Relaxed structures from a DFT study of an adlayer of acac on Rh(211)

They can include metastable forms and reference structures, such as a clean host or a free molecule. Learned potentials proposed many of the starting structures, and made any amorphous part.

A slab (C20H28O8Rh120), relaxed in rev-vdW-DF2 with the first 60 atoms held:
176
Lattice="13.4753 0 0 -2.6951 13.2031 0 0 0 27.5" pbc="T T F"
Rh 6.738 0 6
Rh -0.27 1.32 6
Rh 6.199 2.641 6
Rh -0.808 3.961 6
Rh 5.66 5.281 6
Rh -1.347 6.601 6
Rh 5.121 7.922 6
Rh -1.887 9.242 6
Rh 4.582 10.562 6
Rh -2.426 11.883 6
Rh 2.156 0.44 6.778
Rh 8.624 1.76 6.778
Rh 1.617 3.081 6.778
Rh 8.085 4.401 6.778
Rh 1.078 5.721 6.778
Rh 7.546 7.042 6.778
Rh 0.539 8.362 6.778
Rh 7.007 9.682 6.778
Rh 0 11.002 6.778
Rh 6.468 12.323 6.778
Rh 11.05 0.88 7.556
Rh 4.043 2.2 7.556
Rh 10.511 3.521 7.556
Rh 3.504 4.841 7.556
Rh 9.972 6.161 7.556
Rh 2.965 7.482 7.556
Rh 9.433 8.802 7.556
Rh 2.426 10.122 7.556
Rh 8.894 11.443 7.556
Rh 1.887 12.763 7.556
Rh 0 0 8.334
Rh 6.468 1.32 8.334
Rh -0.539 2.641 8.334
Rh 5.929 3.961 8.334
Rh -1.078 5.281 8.334
Rh 5.39 6.601 8.334
Rh -1.617 7.922 8.334
Rh 4.851 9.242 8.334
Rh -2.156 10.562 8.334
Rh 4.312 11.883 8.334
Rh 8.894 0.44 9.112
Rh 1.887 1.76 9.112
Rh 8.355 3.081 9.112
Rh 1.347 4.401 9.112
Rh 7.816 5.721 9.112
Rh 0.808 7.042 9.112
Rh 7.277 8.362 9.112
Rh 0.27 9.682 9.112
Rh 6.738 11.002 9.112
Rh -0.269 12.323 9.112
Rh 4.312 0.88 9.89
Rh 10.78 2.2 9.89
Rh 3.773 3.521 9.89
Rh 10.241 4.841 9.89
Rh 3.234 6.161 9.89
Rh 9.702 7.482 9.89
Rh 2.695 8.802 9.89
Rh 9.163 10.122 9.89
Rh 2.156 11.443 9.89
Rh 8.624 12.763 9.89
Rh 5.645 5.278 10.649
Rh 12.108 6.595 10.643
Rh 11.028 11.882 10.646
Rh 4.023 13.198 10.648
Rh 13.18 1.322 10.652
Rh 6.172 2.637 10.651
Rh 12.649 3.955 10.653
Rh 5.094 7.917 10.654
Rh 11.557 9.239 10.652
Rh 4.565 10.56 10.652
Rh 2.132 0.442 11.384
Rh 8.594 1.749 11.4
Rh 1.597 3.094 11.43
Rh 8.072 4.391 11.39
Rh 1.066 5.711 11.401
Rh 7.525 7.043 11.397
Rh 0.509 8.354 11.393
Rh 6.99 9.677 11.402
Rh -0.022 10.997 11.389
Rh 6.459 12.32 11.396
Rh 4.047 2.198 12.234
Rh 10.521 3.499 12.213
Rh 3.524 4.844 12.179
Rh 9.98 6.151 12.185
Rh 2.971 7.506 12.237
Rh 9.435 8.788 12.238
Rh 2.433 10.13 12.206
Rh 8.898 11.448 12.2
Rh 1.89 12.766 12.181
Rh 11.044 0.895 12.26
Rh 0 0.008 12.998
Rh 6.456 1.319 13.019
Rh -0.515 2.65 13.026
Rh 5.953 3.978 13.015
Rh -1.059 5.289 12.998
Rh 5.369 6.603 13.006
Rh 11.845 7.916 13.013
Rh 4.873 9.249 13.027
Rh 11.307 10.56 13.002
Rh 4.328 11.887 13.019
Rh 8.86 0.438 13.701
Rh 1.883 1.737 13.683
Rh 8.304 3.056 13.675
Rh 1.352 4.415 13.74
Rh 7.774 5.726 13.679
Rh 0.791 7.066 13.67
Rh 7.307 8.361 13.695
Rh 0.21 9.661 13.669
Rh 6.717 11.004 13.678
Rh -0.323 12.328 13.664
Rh 10.178 4.823 14.417
Rh 2.048 11.451 14.436
Rh 4.263 0.848 14.48
Rh 10.748 2.183 14.502
Rh 3.798 3.462 14.489
Rh 3.18 6.186 14.508
Rh 9.675 7.405 14.504
Rh 2.651 8.826 14.471
Rh 9.185 10.071 14.54
Rh 8.62 12.771 14.499
O 1.978 5.027 15.86
O 10.471 11.052 15.865
H 0.89 0.182 15.993
H -0.632 6.105 16.013
O 4.557 6.361 16.055
C 9.917 12.182 16.236
H 4.618 12.675 16.158
C 2.712 3.971 16.277
O 8.001 9.96 16.326
O 4.838 0.424 16.382
H 1.008 2.677 16.365
C 10.778 5.65 16.368
O 10.331 6.909 16.354
C 2.516 12.343 16.401
O 11.14 2.556 16.545
C 9.792 4.591 16.503
O 2.66 9.242 16.535
C 1.46 11.349 16.507
C 9.994 3.156 16.634
C 4.135 4.058 16.572
H 12.553 4.434 16.593
C 4.877 5.285 16.647
C 8.507 12.271 16.618
C 0.084 0.035 16.732
H 7.864 2.686 16.665
H 8.776 4.931 16.721
C 12.236 5.478 16.685
H -0.596 9.62 16.702
C 1.567 9.917 16.663
H 4.196 11.025 16.738
H 0.456 11.757 16.667
H 0.395 8.124 16.842
C 3.941 12.09 16.803
H 13.039 0.984 16.911
H 8.948 1.289 16.904
C 7.819 11.047 16.943
C 1.898 2.91 16.968
H 2.486 1.997 17.128
C 8.806 2.354 17.127
H 4.543 3.217 17.14
H 6.828 6.05 17.075
C 0.327 9.184 17.114
H 8.235 13.158 17.196
C 6.094 5.365 17.524
H 6.533 4.375 17.696
H -1.064 5.822 17.721
H -2.151 12.889 17.675
H 4.069 12.436 17.845
H 1.556 3.297 17.946
H 6.18 10.202 18.045
C 6.922 11.003 18.148
H 8.72 2.485 18.222
H 0.268 9.257 18.215
H 6.429 11.969 18.314
H 5.8 5.785 18.501
H 7.545 10.788 19.033

A slab (C25H35O10Rh120), relaxed in rev-vdW-DF2 with the first 60 atoms held:
190
Lattice="13.4753 0 0 -2.6951 13.2031 0 0 0 27.5" pbc="T T F"
Rh 6.738 0 6
Rh -0.27 1.32 6
Rh 6.199 2.641 6
Rh -0.808 3.961 6
Rh 5.66 5.281 6
Rh -1.347 6.601 6
Rh 5.121 7.922 6
Rh -1.887 9.242 6
Rh 4.582 10.562 6
Rh -2.426 11.883 6
Rh 2.156 0.44 6.778
Rh 8.624 1.76 6.778
Rh 1.617 3.081 6.778
Rh 8.085 4.401 6.778
Rh 1.078 5.721 6.778
Rh 7.546 7.042 6.778
Rh 0.539 8.362 6.778
Rh 7.007 9.682 6.778
Rh 0 11.002 6.778
Rh 6.468 12.323 6.778
Rh 11.05 0.88 7.556
Rh 4.043 2.2 7.556
Rh 10.511 3.521 7.556
Rh 3.504 4.841 7.556
Rh 9.972 6.161 7.556
Rh 2.965 7.482 7.556
Rh 9.433 8.802 7.556
Rh 2.426 10.122 7.556
Rh 8.894 11.443 7.556
Rh 1.887 12.763 7.556
Rh 0 0 8.334
Rh 6.468 1.32 8.334
Rh -0.539 2.641 8.334
Rh 5.929 3.961 8.334
Rh -1.078 5.281 8.334
Rh 5.39 6.601 8.334
Rh -1.617 7.922 8.334
Rh 4.851 9.242 8.334
Rh -2.156 10.562 8.334
Rh 4.312 11.883 8.334
Rh 8.894 0.44 9.112
Rh 1.887 1.76 9.112
Rh 8.355 3.081 9.112
Rh 1.347 4.401 9.112
Rh 7.816 5.721 9.112
Rh 0.808 7.042 9.112
Rh 7.277 8.362 9.112
Rh 0.27 9.682 9.112
Rh 6.738 11.002 9.112
Rh -0.269 12.323 9.112
Rh 4.312 0.88 9.89
Rh 10.78 2.2 9.89
Rh 3.773 3.521 9.89
Rh 10.241 4.841 9.89
Rh 3.234 6.161 9.89
Rh 9.702 7.482 9.89
Rh 2.695 8.802 9.89
Rh 9.163 10.122 9.89
Rh 2.156 11.443 9.89
Rh 8.624 12.763 9.89
Rh 13.187 1.317 10.647
Rh 12.111 6.591 10.64
Rh 5.105 7.915 10.646
Rh 11.566 9.241 10.641
Rh 4.569 10.559 10.643
Rh 4.02 13.199 10.647
Rh 6.177 2.642 10.655
Rh 12.65 3.951 10.656
Rh 5.636 5.272 10.658
Rh 11.027 11.884 10.65
Rh 2.135 0.447 11.42
Rh 8.603 1.758 11.39
Rh 1.599 3.065 11.427
Rh 8.062 4.407 11.41
Rh 1.061 5.705 11.391
Rh 7.524 7.031 11.42
Rh 0.515 8.347 11.388
Rh 6.997 9.691 11.419
Rh -0.02 11.002 11.39
Rh 6.451 12.307 11.411
Rh 11.05 0.891 12.198
Rh 4.04 2.198 12.22
Rh 10.516 3.519 12.23
Rh 9.971 6.147 12.187
Rh 2.967 7.474 12.21
Rh 9.445 8.805 12.205
Rh 2.433 10.115 12.175
Rh 8.895 11.443 12.248
Rh 1.895 12.754 12.228
Rh 3.505 4.849 12.258
Rh 0.006 0.006 13.002
Rh 6.478 1.322 13.011
Rh 12.931 2.635 13.023
Rh 5.932 3.965 13.03
Rh -1.076 5.29 13.019
Rh 5.392 6.593 13
Rh -1.598 7.926 13.004
Rh 4.879 9.235 12.985
Rh -2.14 10.563 12.977
Rh 4.3 11.879 13
Rh 8.857 0.447 13.667
Rh 8.325 3.063 13.672
Rh 1.313 4.433 13.679
Rh 0.783 7.035 13.68
Rh 7.306 8.377 13.674
Rh 0.252 9.67 13.663
Rh -0.268 12.3 13.68
Rh 1.865 1.728 13.763
Rh 7.801 5.728 13.757
Rh 6.708 10.978 13.765
Rh 4.347 0.879 14.443
Rh 9.735 7.462 14.422
Rh 2.691 8.816 14.433
Rh 10.72 2.18 14.463
Rh 3.677 3.506 14.53
Rh 10.256 4.826 14.48
Rh 3.224 6.196 14.493
Rh 2.114 11.405 14.479
Rh 8.563 12.784 14.476
Rh 9.164 10.089 14.562
O 10.75 11.035 15.562
O 1.799 1.713 15.848
O 5.959 11.187 15.788
H 0.408 3.92 15.89
O 7.643 5.738 15.884
H 7.543 0.625 16.156
C 2.275 2.895 16.201
H 6.725 3.373 16.259
H -0.735 6.269 16.259
H 5.97 8.077 16.342
C 6.311 12.285 16.319
C 8.34 4.782 16.382
O 10.188 7.204 16.357
C 3.446 8.942 16.417
O 8.472 9.449 16.398
H 4.257 9.68 16.427
O 1.989 10.813 16.424
C 7.738 12.607 16.443
O 4.586 0.92 16.505
O 10.358 1.809 16.468
C 10.626 5.974 16.512
H 5.634 6.329 16.538
C 3.868 7.562 16.538
H 0.017 8.936 16.507
C 2.109 9.485 16.489
C 1.22 3.88 16.643
C 9.761 4.826 16.599
O 3.067 6.538 16.578
C 11.016 0.694 16.681
C 3.64 3.109 16.681
H -0.292 11.246 16.703
H 13.097 1.291 16.774
H 1.612 4.883 16.836
C 5.32 7.336 16.834
C 11.065 10.897 16.803
H 8.316 11.747 16.799
C 7.589 3.589 16.906
H -1.259 12.703 16.892
C 5.233 13.132 16.927
H 8.237 2.711 17.006
C 12.042 5.858 17.006
H 10.19 3.937 17.066
H 1.132 7.658 17.086
C 0.94 8.736 17.075
C 4.427 1.992 17.152
H 3.761 4.039 17.247
H 12.309 4.817 17.218
C -1.18 11.653 17.216
H 4.386 12.489 17.21
C 12.329 0.82 17.407
C 9.123 9.471 17.501
H 0.768 3.482 17.571
C 10.337 10.144 17.738
H 8.298 0.523 17.772
H 10.003 13.051 17.753
H 7.208 3.86 17.908
H 12.143 6.46 17.926
H 5.464 7.445 17.926
H 0.783 9.091 18.11
H 12.167 1.471 18.284
H 8.27 7.693 18.294
H -1.009 11.607 18.3
C 4.994 2.036 18.546
H 5.914 1.442 18.61
C 8.448 8.727 18.624
H 7.466 9.183 18.828
H 10.738 10.095 18.75
H 5.174 3.066 18.88
H 4.252 1.587 19.228
H 9.047 8.729 19.542

A slab (C25H35O10Rh120), relaxed in rev-vdW-DF2 with the first 60 atoms held:
190
Lattice="13.4753 0 0 -2.6951 13.2031 0 0 0 27.5" pbc="T T F"
Rh 6.738 0 6
Rh -0.27 1.32 6
Rh 6.199 2.641 6
Rh -0.808 3.961 6
Rh 5.66 5.281 6
Rh -1.347 6.601 6
Rh 5.121 7.922 6
Rh -1.887 9.242 6
Rh 4.582 10.562 6
Rh -2.426 11.883 6
Rh 2.156 0.44 6.778
Rh 8.624 1.76 6.778
Rh 1.617 3.081 6.778
Rh 8.085 4.401 6.778
Rh 1.078 5.721 6.778
Rh 7.546 7.042 6.778
Rh 0.539 8.362 6.778
Rh 7.007 9.682 6.778
Rh 0 11.002 6.778
Rh 6.468 12.323 6.778
Rh 11.05 0.88 7.556
Rh 4.043 2.2 7.556
Rh 10.511 3.521 7.556
Rh 3.504 4.841 7.556
Rh 9.972 6.161 7.556
Rh 2.965 7.482 7.556
Rh 9.433 8.802 7.556
Rh 2.426 10.122 7.556
Rh 8.894 11.443 7.556
Rh 1.887 12.763 7.556
Rh 0 0 8.334
Rh 6.468 1.32 8.334
Rh -0.539 2.641 8.334
Rh 5.929 3.961 8.334
Rh -1.078 5.281 8.334
Rh 5.39 6.601 8.334
Rh -1.617 7.922 8.334
Rh 4.851 9.242 8.334
Rh -2.156 10.562 8.334
Rh 4.312 11.883 8.334
Rh 8.894 0.44 9.112
Rh 1.887 1.76 9.112
Rh 8.355 3.081 9.112
Rh 1.347 4.401 9.112
Rh 7.816 5.721 9.112
Rh 0.808 7.042 9.112
Rh 7.277 8.362 9.112
Rh 0.27 9.682 9.112
Rh 6.738 11.002 9.112
Rh -0.269 12.323 9.112
Rh 4.312 0.88 9.89
Rh 10.78 2.2 9.89
Rh 3.773 3.521 9.89
Rh 10.241 4.841 9.89
Rh 3.234 6.161 9.89
Rh 9.702 7.482 9.89
Rh 2.695 8.802 9.89
Rh 9.163 10.122 9.89
Rh 2.156 11.443 9.89
Rh 8.624 12.763 9.89
Rh 13.188 1.318 10.646
Rh 12.112 6.595 10.646
Rh 5.102 7.92 10.643
Rh 11.567 9.24 10.65
Rh 4.567 10.563 10.639
Rh 4.018 13.2 10.646
Rh 6.176 2.644 10.654
Rh 12.65 3.951 10.655
Rh 5.637 5.274 10.654
Rh 11.027 11.885 10.652
Rh 2.136 0.448 11.422
Rh 8.602 1.756 11.386
Rh 1.598 3.066 11.427
Rh 8.062 4.415 11.415
Rh 1.063 5.709 11.389
Rh 7.523 7.038 11.407
Rh 0.52 8.351 11.386
Rh 6.997 9.694 11.419
Rh -0.023 11.001 11.392
Rh 6.45 12.309 11.412
Rh 11.053 0.889 12.195
Rh 4.038 2.203 12.217
Rh 10.515 3.52 12.228
Rh 9.988 6.154 12.176
Rh 2.963 7.476 12.207
Rh 9.447 8.798 12.209
Rh 2.431 10.117 12.174
Rh 1.895 12.756 12.229
Rh 3.501 4.856 12.252
Rh 8.898 11.441 12.251
Rh 0.01 0.006 13.002
Rh 6.471 1.323 13.007
Rh 12.932 2.636 13.021
Rh 5.931 3.972 13.034
Rh -1.069 5.289 13.015
Rh 5.39 6.6 12.99
Rh 11.852 7.922 13.022
Rh 4.872 9.245 12.977
Rh -2.135 10.565 12.985
Rh 4.303 11.886 12.997
Rh 8.859 0.452 13.667
Rh 8.315 3.06 13.662
Rh 1.313 4.437 13.679
Rh 7.79 5.74 13.724
Rh 0.777 7.04 13.686
Rh 7.288 8.391 13.661
Rh 0.253 9.665 13.67
Rh -0.256 12.301 13.685
Rh 1.866 1.733 13.765
Rh 6.712 10.983 13.772
Rh 4.34 0.885 14.448
Rh 2.701 8.819 14.431
Rh 10.716 2.181 14.458
Rh 3.684 3.522 14.513
Rh 10.213 4.764 14.48
Rh 3.24 6.205 14.493
Rh 9.72 7.425 14.484
Rh 2.127 11.407 14.482
Rh 8.572 12.786 14.466
Rh 9.152 10.089 14.564
O 10.765 11.032 15.538
O 8.286 6.27 15.788
O 5.982 11.244 15.803
O 1.805 1.723 15.86
H 0.364 3.927 15.917
H 7.671 0.786 16.08
H 7.183 3.919 16.11
C 2.255 2.909 16.218
C 8.943 5.164 16.204
O 10.923 7.465 16.182
H 6.106 7.936 16.176
C 3.626 8.918 16.342
H 4.468 9.617 16.282
C 6.343 12.357 16.299
H 5.697 6.201 16.365
O 8.537 9.402 16.413
O 2.244 10.859 16.434
C 7.773 12.653 16.447
O 4.636 1.006 16.498
O 10.423 1.859 16.486
C 3.988 7.514 16.462
C 2.324 9.528 16.515
C 10.325 5.184 16.637
O 3.139 6.535 16.586
H -0.26 11.248 16.58
C 11.061 0.734 16.697
C 3.612 3.167 16.678
C 1.191 3.89 16.654
C 11.16 6.337 16.735
C 5.446 7.218 16.689
H 0.237 8.983 16.666
H 13.152 1.291 16.774
C 8.042 4.099 16.779
H 1.592 4.893 16.832
C 11.108 10.904 16.77
H 8.337 11.785 16.807
C 7.971 0.051 16.854
H 8.588 3.162 16.945
H -0.199 6.33 16.862
H -1.204 12.706 16.855
C 4.536 2.135 17.068
C -1.117 11.648 17.148
H 4.382 12.656 17.083
H 3.723 4.117 17.209
H 10.655 4.294 17.178
C 1.184 8.841 17.212
H 1.385 7.77 17.312
C 12.38 0.836 17.414
C -1.058 6.267 17.548
C 9.202 9.454 17.508
H 0.755 3.504 17.595
H 8.332 0.617 17.724
H 7.65 4.464 17.747
C 10.396 10.164 17.729
H 5.647 7.304 17.774
H 10.038 13.06 17.759
H -0.989 5.343 18.134
H 6.347 1.851 18.201
H -1.008 7.143 18.212
H 1.069 9.292 18.214
H -0.895 11.573 18.221
H 12.237 1.492 18.29
C 5.381 2.36 18.294
H 8.519 7.606 18.315
H 5.529 3.43 18.491
C 8.585 8.66 18.631
H 10.814 10.129 18.735
H 7.557 9.009 18.808
H 4.852 1.928 19.161
H 9.163 8.733 19.561

A slab (C25H35O10Rh120), relaxed in rev-vdW-DF2 with the first 60 atoms held:
190
Lattice="13.4753 0 0 -2.6951 13.2031 0 0 0 27.5" pbc="T T F"
Rh 6.738 0 6
Rh -0.27 1.32 6
Rh 6.199 2.641 6
Rh -0.808 3.961 6
Rh 5.66 5.281 6
Rh -1.347 6.601 6
Rh 5.121 7.922 6
Rh -1.887 9.242 6
Rh 4.582 10.562 6
Rh -2.426 11.883 6
Rh 2.156 0.44 6.778
Rh 8.624 1.76 6.778
Rh 1.617 3.081 6.778
Rh 8.085 4.401 6.778
Rh 1.078 5.721 6.778
Rh 7.546 7.042 6.778
Rh 0.539 8.362 6.778
Rh 7.007 9.682 6.778
Rh 0 11.002 6.778
Rh 6.468 12.323 6.778
Rh 11.05 0.88 7.556
Rh 4.043 2.2 7.556
Rh 10.511 3.521 7.556
Rh 3.504 4.841 7.556
Rh 9.972 6.161 7.556
Rh 2.965 7.482 7.556
Rh 9.433 8.802 7.556
Rh 2.426 10.122 7.556
Rh 8.894 11.443 7.556
Rh 1.887 12.763 7.556
Rh 0 0 8.334
Rh 6.468 1.32 8.334
Rh -0.539 2.641 8.334
Rh 5.929 3.961 8.334
Rh -1.078 5.281 8.334
Rh 5.39 6.601 8.334
Rh -1.617 7.922 8.334
Rh 4.851 9.242 8.334
Rh -2.156 10.562 8.334
Rh 4.312 11.883 8.334
Rh 8.894 0.44 9.112
Rh 1.887 1.76 9.112
Rh 8.355 3.081 9.112
Rh 1.347 4.401 9.112
Rh 7.816 5.721 9.112
Rh 0.808 7.042 9.112
Rh 7.277 8.362 9.112
Rh 0.27 9.682 9.112
Rh 6.738 11.002 9.112
Rh -0.269 12.323 9.112
Rh 4.312 0.88 9.89
Rh 10.78 2.2 9.89
Rh 3.773 3.521 9.89
Rh 10.241 4.841 9.89
Rh 3.234 6.161 9.89
Rh 9.702 7.482 9.89
Rh 2.695 8.802 9.89
Rh 9.163 10.122 9.89
Rh 2.156 11.443 9.89
Rh 8.624 12.763 9.89
Rh 12.646 3.96 10.646
Rh 5.636 5.282 10.643
Rh 12.103 6.594 10.645
Rh 5.096 7.915 10.646
Rh 11.567 9.234 10.643
Rh 4.563 10.557 10.643
Rh 4.02 13.199 10.638
Rh 13.179 1.314 10.654
Rh 6.168 2.636 10.652
Rh 11.021 11.877 10.663
Rh 2.141 0.439 11.393
Rh 8.6 1.758 11.4
Rh 1.602 3.068 11.393
Rh 8.059 4.396 11.41
Rh 1.059 5.715 11.394
Rh 7.526 7.037 11.399
Rh 0.517 8.354 11.383
Rh 6.992 9.677 11.393
Rh -0.027 10.996 11.392
Rh 6.464 12.321 11.39
Rh 11.054 0.894 12.221
Rh 10.52 3.54 12.188
Rh 3.508 4.832 12.188
Rh 2.967 7.49 12.24
Rh 9.435 8.793 12.198
Rh 2.433 10.11 12.2
Rh 8.906 11.443 12.227
Rh 1.894 12.767 12.188
Rh 4.058 2.2 12.293
Rh 9.961 6.159 12.251
Rh 0.017 0.011 13.009
Rh 6.47 1.31 12.997
Rh -0.533 2.649 12.999
Rh 5.939 3.972 12.99
Rh -1.079 5.291 13.005
Rh 5.395 6.612 13.03
Rh -1.604 7.922 12.995
Rh 4.869 9.248 12.997
Rh -2.156 10.561 13.007
Rh 4.328 11.895 12.975
Rh 8.901 0.44 13.667
Rh 1.861 1.758 13.693
Rh 8.339 3.08 13.68
Rh 1.332 4.385 13.67
Rh 7.771 5.723 13.699
Rh 0.78 7.036 13.678
Rh 7.261 8.353 13.675
Rh 0.248 9.666 13.669
Rh 6.754 10.999 13.664
Rh -0.276 12.331 13.671
Rh 3.16 6.189 14.429
Rh 2.133 11.414 14.416
Rh 10.723 2.206 14.501
Rh 3.743 3.571 14.516
Rh 10.187 4.883 14.527
Rh 9.752 7.475 14.507
Rh 2.702 8.801 14.479
Rh 9.104 10.126 14.532
Rh 4.285 0.782 14.572
Rh 8.52 12.747 14.562
O 10.286 13.105 15.587
O 5.077 2.558 15.774
O 12.309 2.767 15.831
O 10.794 9.897 15.776
H -0.516 8.474 15.863
C 10.832 8.643 16.149
O 9.499 2.595 16.156
O 3.363 4.871 16.152
H 0.491 4.958 16.206
H 5.458 10.586 16.16
H 5.181 8.822 16.292
O 7.498 12.691 16.344
C 9.616 3.887 16.432
C 12.161 3.869 16.445
O 8.092 9.715 16.393
C 3.377 9.997 16.435
C 2.913 11.377 16.382
H 3.708 12.132 16.411
H 7.509 4.276 16.52
H -0.492 11.15 16.524
C 1.554 11.866 16.502
O 1.362 13.184 16.47
H 1.157 1.64 16.592
C 10.904 4.551 16.561
H -1.274 7.019 16.557
C 9.655 7.939 16.646
C -1.293 8.114 16.559
O 2.594 8.961 16.571
C 4.856 9.807 16.653
C 13.065 0.234 16.823
H 1.726 0.045 17.047
H 7.152 1.657 16.995
C 5.347 2.798 17.01
C -0.074 4.475 17.034
C 8.461 8.657 16.981
C 8.411 4.483 17.115
H 0.725 9.992 17.145
C 0.442 11.048 17.099
C 0.927 0.773 17.236
H 10.92 5.467 17.15
H 8.502 5.567 17.233
C 3.98 4.899 17.294
H 9.865 7.068 17.266
H 0.574 3.69 17.443
C 7.999 12.973 17.488
H 3.678 7.003 17.581
H -1.048 8.485 17.57
C 6.286 1.824 17.657
C 4.866 3.91 17.731
H 6.81 7.485 17.661
H 5.049 9.87 17.741
C 12.02 0.139 17.758
H 5.758 0.864 17.768
H -0.291 5.232 17.799
H 8.287 4.018 18.11
C 7.582 8.145 18.094
H 0.255 11.419 18.123
C 3.63 6.07 18.165
H 0.948 1.075 18.291
H 8.97 0.549 18.469
H 2.582 5.976 18.497
H 6.628 2.175 18.639
H 7.072 8.985 18.58
H 6.431 11.988 18.564
C 6.994 12.931 18.613
H 5.253 4.026 18.744
H 12.258 0.406 18.787
H 8.151 7.567 18.834
H 4.278 6.135 19.048
H 7.467 13.032 19.597

A slab (C25H35O10Rh120), relaxed in rev-vdW-DF2 with the first 60 atoms held:
190
Lattice="13.4753 0 0 -2.6951 13.2031 0 0 0 27.5" pbc="T T F"
Rh 6.738 0 6
Rh -0.27 1.32 6
Rh 6.199 2.641 6
Rh -0.808 3.961 6
Rh 5.66 5.281 6
Rh -1.347 6.601 6
Rh 5.121 7.922 6
Rh -1.887 9.242 6
Rh 4.582 10.562 6
Rh -2.426 11.883 6
Rh 2.156 0.44 6.778
Rh 8.624 1.76 6.778
Rh 1.617 3.081 6.778
Rh 8.085 4.401 6.778
Rh 1.078 5.721 6.778
Rh 7.546 7.042 6.778
Rh 0.539 8.362 6.778
Rh 7.007 9.682 6.778
Rh 0 11.002 6.778
Rh 6.468 12.323 6.778
Rh 11.05 0.88 7.556
Rh 4.043 2.2 7.556
Rh 10.511 3.521 7.556
Rh 3.504 4.841 7.556
Rh 9.972 6.161 7.556
Rh 2.965 7.482 7.556
Rh 9.433 8.802 7.556
Rh 2.426 10.122 7.556
Rh 8.894 11.443 7.556
Rh 1.887 12.763 7.556
Rh 0 0 8.334
Rh 6.468 1.32 8.334
Rh -0.539 2.641 8.334
Rh 5.929 3.961 8.334
Rh -1.078 5.281 8.334
Rh 5.39 6.601 8.334
Rh -1.617 7.922 8.334
Rh 4.851 9.242 8.334
Rh -2.156 10.562 8.334
Rh 4.312 11.883 8.334
Rh 8.894 0.44 9.112
Rh 1.887 1.76 9.112
Rh 8.355 3.081 9.112
Rh 1.347 4.401 9.112
Rh 7.816 5.721 9.112
Rh 0.808 7.042 9.112
Rh 7.277 8.362 9.112
Rh 0.27 9.682 9.112
Rh 6.738 11.002 9.112
Rh -0.269 12.323 9.112
Rh 4.312 0.88 9.89
Rh 10.78 2.2 9.89
Rh 3.773 3.521 9.89
Rh 10.241 4.841 9.89
Rh 3.234 6.161 9.89
Rh 9.702 7.482 9.89
Rh 2.695 8.802 9.89
Rh 9.163 10.122 9.89
Rh 2.156 11.443 9.89
Rh 8.624 12.763 9.89
Rh 13.188 1.318 10.648
Rh 6.182 2.64 10.646
Rh 12.11 6.593 10.644
Rh 5.107 7.917 10.646
Rh 11.564 9.242 10.649
Rh 4.569 10.559 10.643
Rh 4.021 13.196 10.645
Rh 12.65 3.954 10.654
Rh 5.637 5.272 10.651
Rh 11.027 11.885 10.656
Rh 2.137 0.453 11.431
Rh 8.614 1.754 11.384
Rh 1.6 3.064 11.432
Rh 8.063 4.402 11.407
Rh 1.058 5.71 11.39
Rh 7.521 7.027 11.426
Rh 0.512 8.354 11.39
Rh 7 9.69 11.422
Rh -0.022 11.011 11.399
Rh 6.451 12.303 11.412
Rh 11.054 0.885 12.198
Rh 4.044 2.191 12.212
Rh 10.528 3.514 12.225
Rh 3.499 4.866 12.226
Rh 9.969 6.146 12.187
Rh 2.963 7.486 12.206
Rh 9.444 8.794 12.212
Rh 2.43 10.12 12.175
Rh 1.891 12.767 12.235
Rh 8.897 11.436 12.25
Rh 0.015 0.011 13.009
Rh 6.499 1.319 12.975
Rh 12.931 2.646 13.016
Rh 5.924 3.955 13.015
Rh -1.071 5.292 13.021
Rh 5.383 6.586 12.995
Rh -1.602 7.924 13.019
Rh 4.878 9.236 12.982
Rh -2.14 10.562 12.984
Rh 4.299 11.878 13.002
Rh 8.862 0.439 13.673
Rh 8.333 3.049 13.663
Rh 1.328 4.439 13.681
Rh 0.785 7.04 13.681
Rh 7.293 8.363 13.672
Rh 0.253 9.676 13.667
Rh -0.258 12.327 13.697
Rh 1.868 1.745 13.805
Rh 7.787 5.713 13.76
Rh 6.705 10.979 13.773
Rh 9.713 7.44 14.433
Rh 2.702 8.822 14.441
Rh 4.424 0.9 14.502
Rh 10.724 2.17 14.462
Rh 3.679 3.517 14.476
Rh 10.201 4.81 14.474
Rh 3.218 6.2 14.481
Rh 2.109 11.41 14.481
Rh 8.585 12.78 14.468
Rh 9.119 10.061 14.565
O 10.74 10.929 15.534
O 7.338 5.391 15.807
O 5.99 11.235 15.803
O 1.564 1.918 15.862
O 5.54 1.378 16.169
H 0.644 4.361 16.246
C 2.251 2.94 16.334
H -0.976 6.204 16.428
O 9.95 7.029 16.386
C 3.464 9.022 16.426
O 8.427 9.414 16.412
H 4.207 9.827 16.447
O 1.877 10.773 16.412
C 6.388 12.298 16.367
C 7.827 12.598 16.447
O 10.505 1.807 16.479
C 3.671 2.869 16.505
C 9.509 4.627 16.504
C 10.395 5.786 16.463
H 5.87 6.645 16.545
H 6.036 8.436 16.492
H 0.033 8.779 16.514
C 2.085 9.454 16.475
C 4.314 1.527 16.598
C 8.063 4.691 16.567
O 3.299 6.602 16.559
C 3.997 7.692 16.574
C 11.126 0.673 16.7
H -0.296 11.083 16.695
H 4.395 13.033 16.707
H 13.189 1.298 16.849
C 11.056 10.784 16.773
H 8.395 11.733 16.808
H -1.257 12.556 16.773
C 1.432 4.039 16.946
C 5.455 7.595 16.898
H 9.937 3.761 17.014
C 11.781 5.634 17.036
H 6.931 2.964 17.052
H 4.155 3.687 17.061
H 12.083 4.58 17.072
H 1.227 7.562 17.065
C 0.973 8.629 17.069
C 5.398 13.102 17.145
H 8.411 0.947 17.218
H 2.036 4.903 17.243
C -1.186 11.531 17.167
C 12.426 0.773 17.446
C 9.091 9.418 17.506
H 1.421 12.757 17.467
C 7.343 3.846 17.579
C 3.832 0.593 17.675
C 10.328 10.051 17.721
H 10.109 12.992 17.745
H 2.75 0.673 17.822
H 0.926 3.62 17.836
H 6.487 4.408 17.981
H 5.549 7.627 18
H 11.794 6.052 18.059
H 0.807 8.959 18.111
H 5.364 12.684 18.169
H 8.196 7.681 18.35
H -1.036 11.552 18.255
H 12.241 1.372 18.355
H 7.999 3.509 18.392
H 4.326 0.903 18.616
C 8.414 8.715 18.654
H 10.743 10.003 18.727
H 7.455 9.208 18.876
H 9.037 8.711 19.557
